Relaxed structures from a DFT study of an adlayer of CH on Mo(110)

They can include metastable forms and reference structures, such as a clean host or a free molecule. Learned potentials proposed many of the starting structures, and made any amorphous part.

A slab (C13H13Mo64), relaxed in rev-vdW-DF2 with the first 32 atoms held:
90
Lattice="10.9074 0 0 -3.6358 10.2836 0 0 0 22.5" pbc="T T F"
Mo 0 0 6
Mo 2.727 0 6
Mo 5.454 0 6
Mo 8.181 0 6
Mo -0.909 2.571 6
Mo 1.818 2.571 6
Mo 4.545 2.571 6
Mo 7.272 2.571 6
Mo -1.818 5.142 6
Mo 0.909 5.142 6
Mo 3.636 5.142 6
Mo 6.363 5.142 6
Mo -2.727 7.713 6
Mo 0 7.713 6
Mo 2.727 7.713 6
Mo 5.454 7.713 6
Mo 0.909 1.285 8.226
Mo 3.636 1.285 8.226
Mo 6.363 1.285 8.226
Mo 9.089 1.285 8.226
Mo 0 3.856 8.226
Mo 2.727 3.856 8.226
Mo 5.454 3.856 8.226
Mo 8.181 3.856 8.226
Mo -0.909 6.427 8.226
Mo 1.818 6.427 8.226
Mo 4.545 6.427 8.226
Mo 7.272 6.427 8.226
Mo -1.818 8.998 8.226
Mo 0.909 8.998 8.226
Mo 3.636 8.998 8.226
Mo 6.363 8.998 8.226
Mo 0.002 0.005 10.406
Mo 1.822 2.569 10.376
Mo 4.528 2.579 10.45
Mo 0.919 5.145 10.448
Mo 3.635 5.145 10.394
Mo 6.352 5.146 10.445
Mo 5.459 7.711 10.387
Mo 2.714 0.004 10.455
Mo 8.187 0.006 10.473
Mo 7.258 2.572 10.489
Mo 9.993 2.564 10.482
Mo -1.81 5.14 10.518
Mo -2.719 7.713 10.453
Mo -0.013 7.715 10.503
Mo 2.716 7.702 10.487
Mo 1.819 10.28 10.502
Mo 0.887 1.267 12.645
Mo 2.693 3.926 12.622
Mo 4.571 6.401 12.634
Mo 6.423 9.014 12.609
Mo 6.281 1.228 12.744
Mo 3.522 1.374 12.702
Mo 0.11 3.757 12.658
Mo 5.405 3.853 12.724
Mo 8.141 3.88 12.739
Mo 1.911 6.522 12.712
Mo 7.222 6.484 12.695
Mo 3.853 8.902 12.739
Mo -1.81 8.989 12.734
Mo 9.083 1.27 12.801
Mo -0.9 6.263 12.762
Mo 0.933 9.1 12.757
C 1.798 2.61 13.933
C 5.51 7.709 13.93
C 10.844 0.027 13.976
C 5.008 2.238 13.988
C 6.79 4.801 13.973
C 3.506 5.244 13.963
C -2.157 7.322 13.959
C -0.443 9.966 13.991
C 7.537 0.238 14.146
C 2.314 8.24 14.126
C 9.551 3.071 14.182
C -1.225 4.503 14.207
C 2.48 9.809 14.288
H 1.781 2.613 15.035
H 6.626 4.982 15.047
H -2.419 7.416 15.027
H 5.521 7.706 15.033
H 10.887 0 15.077
H 7.983 0.358 15.144
H 4.784 2.336 15.063
H 9.63 2.527 15.135
H 3.557 5.243 15.063
H 2.399 7.755 15.11
H -0.64 10.15 15.059
H -1.248 4.999 15.186
H 2.114 10.064 15.292

A slab (C14H14Mo64), relaxed in rev-vdW-DF2 with the first 32 atoms held:
92
Lattice="10.9074 0 0 -3.6358 10.2836 0 0 0 22.5" pbc="T T F"
Mo 0 0 6
Mo 2.727 0 6
Mo 5.454 0 6
Mo 8.181 0 6
Mo -0.909 2.571 6
Mo 1.818 2.571 6
Mo 4.545 2.571 6
Mo 7.272 2.571 6
Mo -1.818 5.142 6
Mo 0.909 5.142 6
Mo 3.636 5.142 6
Mo 6.363 5.142 6
Mo -2.727 7.713 6
Mo 0 7.713 6
Mo 2.727 7.713 6
Mo 5.454 7.713 6
Mo 0.909 1.285 8.226
Mo 3.636 1.285 8.226
Mo 6.363 1.285 8.226
Mo 9.089 1.285 8.226
Mo 0 3.856 8.226
Mo 2.727 3.856 8.226
Mo 5.454 3.856 8.226
Mo 8.181 3.856 8.226
Mo -0.909 6.427 8.226
Mo 1.818 6.427 8.226
Mo 4.545 6.427 8.226
Mo 7.272 6.427 8.226
Mo -1.818 8.998 8.226
Mo 0.909 8.998 8.226
Mo 3.636 8.998 8.226
Mo 6.363 8.998 8.226
Mo 5.424 0 10.427
Mo -1.751 5.146 10.439
Mo 0.968 5.137 10.437
Mo 6.419 5.135 10.431
Mo -0.023 7.71 10.42
Mo 2.725 7.694 10.419
Mo 5.447 7.711 10.43
Mo 8.167 7.72 10.417
Mo 2.679 0.045 10.463
Mo 8.156 0.001 10.527
Mo 10.881 0.005 10.452
Mo 7.298 2.537 10.485
Mo 1.846 2.552 10.489
Mo 4.562 2.568 10.479
Mo 10.001 2.551 10.466
Mo 3.68 5.13 10.459
Mo 0.278 3.947 12.648
Mo -1.934 8.922 12.647
Mo 0.715 9.009 12.615
Mo 0.393 1.181 12.718
Mo 5.741 1.294 12.743
Mo 8.45 3.944 12.67
Mo 3.016 3.985 12.746
Mo 5.718 3.972 12.662
Mo -0.902 6.432 12.724
Mo 7.317 6.426 12.698
Mo 1.807 6.504 12.689
Mo 4.584 6.486 12.717
Mo 6.239 8.909 12.727
Mo 3.406 8.977 12.709
Mo 3.067 1.178 13.018
Mo 8.509 1.228 13
C 1.659 2.614 13.607
C 4.405 2.64 13.704
C 7.107 2.72 13.713
C 9.893 2.69 13.704
C 9.956 0.147 14.038
C 8.65 5.443 14.019
C 0.435 5.551 14.001
C 3.167 5.627 13.992
C 5.925 5.554 13.998
C 7.827 8.036 14.033
C 1.861 8.148 14.026
C 4.749 8.13 14.033
C 7.059 0.197 14.053
C -0.613 9.763 14.099
H 1.684 2.511 14.723
H -0.915 2.68 14.808
H 4.489 2.706 14.813
H 7.101 2.725 14.821
H 10.179 0.312 15.105
H 6.771 0.365 15.103
H 0.524 5.366 15.083
H 3.225 5.442 15.078
H 6.041 5.41 15.085
H 8.804 5.387 15.108
H 7.885 7.988 15.13
H 1.907 8.11 15.123
H 4.851 8.128 15.128
H -0.614 9.726 15.201

A slab (C14H14Mo64), relaxed in rev-vdW-DF2 with the first 32 atoms held:
92
Lattice="10.9074 0 0 -3.6358 10.2836 0 0 0 22.5" pbc="T T F"
Mo 0 0 6
Mo 2.727 0 6
Mo 5.454 0 6
Mo 8.181 0 6
Mo -0.909 2.571 6
Mo 1.818 2.571 6
Mo 4.545 2.571 6
Mo 7.272 2.571 6
Mo -1.818 5.142 6
Mo 0.909 5.142 6
Mo 3.636 5.142 6
Mo 6.363 5.142 6
Mo -2.727 7.713 6
Mo 0 7.713 6
Mo 2.727 7.713 6
Mo 5.454 7.713 6
Mo 0.909 1.285 8.226
Mo 3.636 1.285 8.226
Mo 6.363 1.285 8.226
Mo 9.089 1.285 8.226
Mo 0 3.856 8.226
Mo 2.727 3.856 8.226
Mo 5.454 3.856 8.226
Mo 8.181 3.856 8.226
Mo -0.909 6.427 8.226
Mo 1.818 6.427 8.226
Mo 4.545 6.427 8.226
Mo 7.272 6.427 8.226
Mo -1.818 8.998 8.226
Mo 0.909 8.998 8.226
Mo 3.636 8.998 8.226
Mo 6.363 8.998 8.226
Mo 8.182 0.01 10.442
Mo -0.882 2.527 10.438
Mo 1.833 2.568 10.447
Mo 4.532 2.602 10.431
Mo 7.282 2.558 10.388
Mo 9.098 5.096 10.427
Mo 3.618 5.189 10.449
Mo -3.607 10.228 10.442
Mo 5.413 0.028 10.509
Mo 0.911 5.124 10.462
Mo 6.357 5.14 10.461
Mo 8.195 7.638 10.477
Mo 0.025 7.717 10.485
Mo 5.46 7.718 10.457
Mo 2.707 7.756 10.487
Mo -0.885 10.267 10.507
Mo 0.085 3.612 12.633
Mo 5.475 3.923 12.612
Mo 0.865 1.01 12.69
Mo 9.099 1.22 12.685
Mo 6.282 1.48 12.682
Mo 8.207 3.679 12.672
Mo 2.711 4.399 12.74
Mo -0.873 6.123 12.676
Mo 4.566 6.598 12.704
Mo -1.866 8.645 12.711
Mo 6.35 8.925 12.734
Mo 3.389 1.833 12.761
Mo 7.291 6.231 12.781
Mo 1.747 6.966 12.798
Mo 3.628 9.246 12.763
Mo 0.68 9.57 12.985
C 2.497 0.078 13.719
C 1.725 2.723 13.712
C 0.931 5.257 13.667
C -0.181 7.766 13.736
C 10.404 0.332 14.037
C 4.85 1.169 14.039
C 8.774 5.128 13.998
C 7.622 7.895 14.017
C 4.868 8.146 14.024
C 2.201 8.571 14.03
C 7.614 0.748 14.231
C 7.791 2.16 14.238
C 4.301 4.941 14.202
C 5.633 5.431 14.202
H 1.67 2.735 14.821
H 0.883 5.228 14.777
H -0.133 7.728 14.844
H -1.109 10.244 14.824
H 10.444 0.198 15.129
H 4.804 1.005 15.128
H 8.904 5.074 15.093
H 7.766 7.776 15.104
H 4.932 8.022 15.116
H 2.121 8.486 15.127
H 7.595 0.212 15.187
H 7.817 2.66 15.218
H 3.815 4.707 15.163
H 6.165 5.58 15.151

A slab (C14H14Mo64), relaxed in rev-vdW-DF2 with the first 32 atoms held:
92
Lattice="10.9074 0 0 -3.6358 10.2836 0 0 0 22.5" pbc="T T F"
Mo 0 0 6
Mo 2.727 0 6
Mo 5.454 0 6
Mo 8.181 0 6
Mo -0.909 2.571 6
Mo 1.818 2.571 6
Mo 4.545 2.571 6
Mo 7.272 2.571 6
Mo -1.818 5.142 6
Mo 0.909 5.142 6
Mo 3.636 5.142 6
Mo 6.363 5.142 6
Mo -2.727 7.713 6
Mo 0 7.713 6
Mo 2.727 7.713 6
Mo 5.454 7.713 6
Mo 0.909 1.285 8.226
Mo 3.636 1.285 8.226
Mo 6.363 1.285 8.226
Mo 9.089 1.285 8.226
Mo 0 3.856 8.226
Mo 2.727 3.856 8.226
Mo 5.454 3.856 8.226
Mo 8.181 3.856 8.226
Mo -0.909 6.427 8.226
Mo 1.818 6.427 8.226
Mo 4.545 6.427 8.226
Mo 7.272 6.427 8.226
Mo -1.818 8.998 8.226
Mo 0.909 8.998 8.226
Mo 3.636 8.998 8.226
Mo 6.363 8.998 8.226
Mo 1.817 2.571 10.355
Mo 4.538 2.575 10.424
Mo 0.852 5.146 10.432
Mo 3.6 5.171 10.403
Mo -3.592 10.263 10.423
Mo 5.51 0.011 10.496
Mo 8.234 0.009 10.521
Mo 7.271 2.568 10.498
Mo 9.998 2.559 10.476
Mo 6.316 5.138 10.469
Mo 9.046 5.127 10.462
Mo -2.717 7.692 10.477
Mo -0.013 7.726 10.476
Mo 2.724 7.716 10.471
Mo 5.455 7.714 10.467
Mo -0.841 10.272 10.487
Mo 1.007 1.265 12.614
Mo 2.66 3.869 12.597
Mo 1.522 6.388 12.635
Mo 3.58 1.419 12.675
Mo 0.061 3.746 12.671
Mo 5.297 3.921 12.668
Mo -1.238 6.22 12.723
Mo 6.894 6.303 12.733
Mo 4.2 6.41 12.71
Mo 6.746 9.026 12.68
Mo 9.269 1.322 12.822
Mo 6.342 1.397 12.833
Mo 8.121 3.818 12.799
Mo -1.38 9.021 12.797
Mo 1.289 9.061 12.778
Mo 4.036 9.148 12.801
C 0.063 7.527 13.725
C -2.678 7.644 13.665
C 2.742 7.741 13.704
C 5.483 7.727 13.741
C 10.804 0.269 14.019
C 7.807 0.51 14.03
C 1.793 2.598 13.964
C 3.802 4.808 13.991
C 9.585 3.147 14.246
C -1.266 4.571 14.229
C 6.683 4.6 14.205
C -0.052 10.177 14.192
C 4.88 0.455 14.26
C 6.603 3.177 14.269
H 0.084 7.543 14.834
H -2.633 7.683 14.778
H 2.698 7.654 14.812
H 5.437 7.724 14.851
H 0.017 0.231 15.115
H 7.933 0.403 15.124
H 1.779 2.585 15.064
H 3.806 4.867 15.091
H 6.666 5.185 15.137
H -0.589 9.92 15.119
H 9.647 2.599 15.195
H -1.268 5.111 15.188
H 5.297 0.639 15.261
H 6.622 2.704 15.26

A slab (C14H14Mo64), relaxed in rev-vdW-DF2 with the first 32 atoms held:
92
Lattice="10.9074 0 0 -3.6358 10.2836 0 0 0 22.5" pbc="T T F"
Mo 0 0 6
Mo 2.727 0 6
Mo 5.454 0 6
Mo 8.181 0 6
Mo -0.909 2.571 6
Mo 1.818 2.571 6
Mo 4.545 2.571 6
Mo 7.272 2.571 6
Mo -1.818 5.142 6
Mo 0.909 5.142 6
Mo 3.636 5.142 6
Mo 6.363 5.142 6
Mo -2.727 7.713 6
Mo 0 7.713 6
Mo 2.727 7.713 6
Mo 5.454 7.713 6
Mo 0.909 1.285 8.226
Mo 3.636 1.285 8.226
Mo 6.363 1.285 8.226
Mo 9.089 1.285 8.226
Mo 0 3.856 8.226
Mo 2.727 3.856 8.226
Mo 5.454 3.856 8.226
Mo 8.181 3.856 8.226
Mo -0.909 6.427 8.226
Mo 1.818 6.427 8.226
Mo 4.545 6.427 8.226
Mo 7.272 6.427 8.226
Mo -1.818 8.998 8.226
Mo 0.909 8.998 8.226
Mo 3.636 8.998 8.226
Mo 6.363 8.998 8.226
Mo 10.891 0.025 10.433
Mo 1.808 2.59 10.415
Mo 9.987 2.565 10.449
Mo 0.942 5.132 10.389
Mo 3.669 5.142 10.438
Mo -0.003 7.712 10.442
Mo 2.746 7.717 10.391
Mo 5.443 7.707 10.436
Mo 8.149 0.016 10.451
Mo 4.535 2.568 10.484
Mo 7.29 2.562 10.462
Mo -1.788 5.147 10.491
Mo 6.397 5.129 10.518
Mo 8.181 7.701 10.509
Mo -0.944 10.278 10.502
Mo 1.795 10.257 10.47
Mo 0.289 3.863 12.642
Mo 1.845 6.501 12.573
Mo 6.361 9.001 12.596
Mo 6.079 1.117 12.749
Mo 0.651 1.218 12.72
Mo 3.379 1.32 12.666
Mo 8.815 1.288 12.745
Mo 5.627 3.791 12.659
Mo 2.941 4.057 12.709
Mo -0.797 6.332 12.714
Mo 0.973 8.939 12.697
Mo 8.492 3.963 12.756
Mo 4.471 6.477 12.804
Mo -1.815 8.915 12.812
Mo 3.724 8.991 12.755
Mo 7.114 6.417 12.861
C 1.956 2.539 13.759
C -0.893 2.598 13.799
C 7.117 2.718 13.767
C 0.776 5.393 13.958
C 2.568 7.765 13.991
C 5.523 7.88 14.012
C -3.319 9.929 14
C 7.543 0.224 14.057
C 4.603 0.31 14.198
C 4.352 4.74 14.236
C 8.655 5.657 14.209
C -2.186 7.093 14.225
C -0.313 9.962 14.162
C 5.678 5.24 14.258
H -0.915 2.584 14.906
H 1.878 2.608 14.862
H 7.209 2.678 14.869
H 7.691 0.373 15.14
H 0.883 5.381 15.055
H 2.559 7.745 15.09
H 5.504 7.868 15.112
H -0.832 9.819 15.122
H 7.379 9.926 15.084
H 5.055 0.468 15.189
H 3.864 4.558 15.208
H 8.691 5.133 15.179
H 6.163 5.406 15.229
H -2.223 7.605 15.197

A slab (C16H16Mo64), relaxed in rev-vdW-DF2 with the first 32 atoms held:
96
Lattice="10.9074 0 0 -3.6358 10.2836 0 0 0 22.5" pbc="T T F"
Mo 0 0 6
Mo 2.727 0 6
Mo 5.454 0 6
Mo 8.181 0 6
Mo -0.909 2.571 6
Mo 1.818 2.571 6
Mo 4.545 2.571 6
Mo 7.272 2.571 6
Mo -1.818 5.142 6
Mo 0.909 5.142 6
Mo 3.636 5.142 6
Mo 6.363 5.142 6
Mo -2.727 7.713 6
Mo 0 7.713 6
Mo 2.727 7.713 6
Mo 5.454 7.713 6
Mo 0.909 1.285 8.226
Mo 3.636 1.285 8.226
Mo 6.363 1.285 8.226
Mo 9.089 1.285 8.226
Mo 0 3.856 8.226
Mo 2.727 3.856 8.226
Mo 5.454 3.856 8.226
Mo 8.181 3.856 8.226
Mo -0.909 6.427 8.226
Mo 1.818 6.427 8.226
Mo 4.545 6.427 8.226
Mo 7.272 6.427 8.226
Mo -1.818 8.998 8.226
Mo 0.909 8.998 8.226
Mo 3.636 8.998 8.226
Mo 6.363 8.998 8.226
Mo 8.189 0.015 10.383
Mo -0.877 2.538 10.418
Mo 7.28 2.586 10.382
Mo -1.785 5.109 10.418
Mo 6.371 5.157 10.382
Mo -2.695 7.681 10.418
Mo 5.462 7.728 10.382
Mo -3.604 10.251 10.418
Mo 5.423 0.016 10.497
Mo 1.847 2.568 10.504
Mo 4.514 2.586 10.496
Mo 0.938 5.139 10.504
Mo 3.605 5.157 10.496
Mo 0.029 7.71 10.504
Mo 2.696 7.729 10.497
Mo -0.88 10.281 10.504
Mo 0.843 1.003 12.671
Mo 9.04 1.218 12.658
Mo 6.329 1.51 12.656
Mo -0.066 3.574 12.671
Mo 8.131 3.788 12.658
Mo 5.419 4.08 12.656
Mo -0.976 6.145 12.672
Mo 7.221 6.359 12.658
Mo 4.51 6.651 12.656
Mo -1.885 8.716 12.671
Mo 6.313 8.93 12.658
Mo 3.602 9.222 12.657
Mo 3.458 1.915 13.003
Mo 2.549 4.486 13.003
Mo 1.64 7.057 13.003
Mo 0.732 9.628 13.002
C 2.495 0.125 13.666
C 1.586 2.696 13.668
C 0.677 5.267 13.668
C -0.232 7.838 13.666
C 10.337 0.213 13.973
C 7.582 0.568 14.003
C 9.428 2.784 13.973
C 6.672 3.139 14.003
C 8.518 5.354 13.973
C 5.763 5.71 14.003
C 7.609 7.925 13.973
C 4.855 8.281 14.003
C 4.989 1.048 14.094
C 4.079 3.619 14.094
C 3.17 6.191 14.094
C 2.261 8.762 14.094
H 1.615 2.552 14.774
H 0.706 5.125 14.774
H -0.201 7.697 14.773
H -1.11 10.265 14.773
H 10.515 0.164 15.058
H 7.619 0.504 15.099
H 9.606 2.736 15.058
H 6.709 3.075 15.099
H 8.695 5.306 15.058
H 5.8 5.646 15.098
H 7.786 7.876 15.058
H 4.893 8.217 15.099
H 5.021 1.065 15.195
H 4.112 3.638 15.195
H 3.201 6.21 15.196
H 2.291 8.781 15.196
